Relaxed crystal structures

BC18OF15 (P-1), relaxed in r2SCAN+rVV10:
{"group": "P-1", "cell": {"a": 6.366, "b": 8.351, "c": 15.699, "alpha": 95.86, "beta": 103.06, "gamma": 90.05}, "sites": [["B", "2i", 0.2294, 0.08, 0.3032], ["C", "2i", 0.0647, 0.5359, 0.1209], ["C", "2i", 0.1175, 0.2385, 0.8237], ["C", "2i", 0.1227, 0.3787, 0.8799], ["C", "2i", 0.0746, 0.8201, 0.2326], ["C", "2i", 0.2284, 0.1131, 0.468], ["C", "2i", 0.2181, 0.2017, 0.5463], ["C", "2i", 0.2451, 0.184, 0.393], ["C", "2i", 0.2268, 0.3686, 0.5521], ["C", "2i", 0.2471, 0.4445, 0.4796], ["C", "2i", 0.2582, 0.3516, 0.4024], ["C", "2i", 0.2556, 0.5906, 0.1782], ["C", "2i", 0.2587, 0.7303, 0.2339], ["C", "2i", 0.2721, 0.0945, 0.1442], ["C", "2i", 0.3613, 0.116, 0.2345], ["C", "2i", 0.3111, 0.7854, 0.8011], ["C", "2i", 0.3839, 0.1302, 0.0823], ["C", "2i", 0.4063, 0.8094, 0.8902], ["C", "2i", 0.4269, 0.8225, 0.7407], ["O", "2i", 0.0797, 0.9557, 0.2882], ["F", "2i", 0.0623, 0.4011, 0.0674], ["F", "2i", 0.0674, 0.0429, 0.1138], ["F", "2i", 0.1104, 0.7231, 0.7745], ["F", "2i", 0.1965, 0.1282, 0.6149], ["F", "2i", 0.2273, 0.9529, 0.4675], ["F", "2i", 0.2128, 0.4549, 0.6264], ["F", "2i", 0.2979, 0.157, 0.826], ["F", "2i", 0.2537, 0.605, 0.4841], ["F", "2i", 0.2776, 0.431, 0.3345], ["F", "2i", 0.306, 0.4293, 0.9357], ["F", "2i", 0.2909, 0.111, -0.003], ["F", "2i", 0.3007, 0.7727, 0.9493], ["F", "2i", 0.3278, 0.7982, 0.6558], ["F", "2i", 0.4345, 0.5067, 0.182], ["F", "2i", 0.4405, 0.7774, 0.292]]}

CF (P-3m1), relaxed in r2SCAN+rVV10:
{"group": "P-3m1", "cell": {"a": 2.576, "c": 5.601}, "sites": [["C", "2d", "1/3", "2/3", 0.0437], ["F", "2d", "1/3", "2/3", 0.2871]]}
